Relaxed point defects in Ag2CdGeTe2Se2 (C2)

Each is one defect in a periodic cell, named by the atoms that it adds and removes. Nearby atoms may have rearranged, and its site needn't be the most stable one. Unless it was free, the lattice is the bulk crystal's, which may come from another functional.

One Ag vacancy (Ag15Cd8Ge8Se16Te16), relaxed in r2SCAN+rVV10:
63
Lattice="0 -12.2005 0 11.0347 0 5.5504 -16.2191 18.3007 5.4077" pbc="T T T"
Cd 0.069 -9.21 0.09
Te -2.09 -7.467 0.786
Te -2.131 -1.356 0.797
Ag 2.641 -6.192 1.529
Ag -4.138 3.022 1.528
Ag -4.133 -3.107 1.552
Se 0.749 1.259 2.005
Se 0.624 -4.601 2.104
Ge -1.271 -5.923 2.731
Ge -1.241 0.188 2.714
Ge 5.493 -2.885 2.768
Se 3.643 -1.468 3.158
Se 3.618 -7.699 3.444
Se -3.198 -4.669 3.42
Se -3.143 1.482 3.399
Se -10.055 4.466 3.392
Se -10.028 10.56 3.374
Ag -5.215 -0.076 3.825
Ag 1.531 2.911 3.83
Ag 1.693 -2.989 3.932
Ag -5.273 6.001 3.978
Ag -11.977 8.894 4.011
Te -7.236 1.669 4.612
Te -7.319 7.758 4.642
Te 6.371 -4.402 4.714
Te -0.455 -1.371 4.668
Te 6.358 1.699 4.719
Te -0.4 4.73 4.652
Te -14.005 5.021 4.82
Cd 4.173 -0.039 5.359
Cd -9.393 12.198 5.423
Cd -16.084 15.378 5.434
Cd 4.22 -6.081 5.498
Cd -2.616 -3.014 5.48
Cd -2.555 3.073 5.496
Cd -9.552 6.154 5.46
Te -11.536 13.86 6.231
Te 2.063 -4.397 6.276
Te 2.072 1.693 6.281
Te -4.727 4.696 6.336
Te -4.763 10.888 6.267
Te -11.774 7.64 6.416
Ag 0.084 -0.075 7.043
Ag -6.763 2.91 7.027
Ag -6.715 9.059 6.996
Ag 0.081 6.017 7.052
Se 4.785 -1.592 7.518
Se -8.812 4.489 7.485
Se -1.992 7.571 7.537
Se -8.811 10.583 7.499
Se -1.978 1.474 7.595
Se 4.798 4.522 7.595
Ge -10.724 9.282 8.145
Ge 2.918 -2.905 8.236
Ge 2.898 3.21 8.248
Ge -3.873 12.359 8.246
Ge -3.851 6.239 8.259
Se -5.756 7.557 8.889
Se -5.729 13.69 8.961
Ag -7.86 6.036 9.367
Ag -7.839 12.142 9.37
Ag -1.254 3.082 9.523
Te -2.985 10.772 10.124
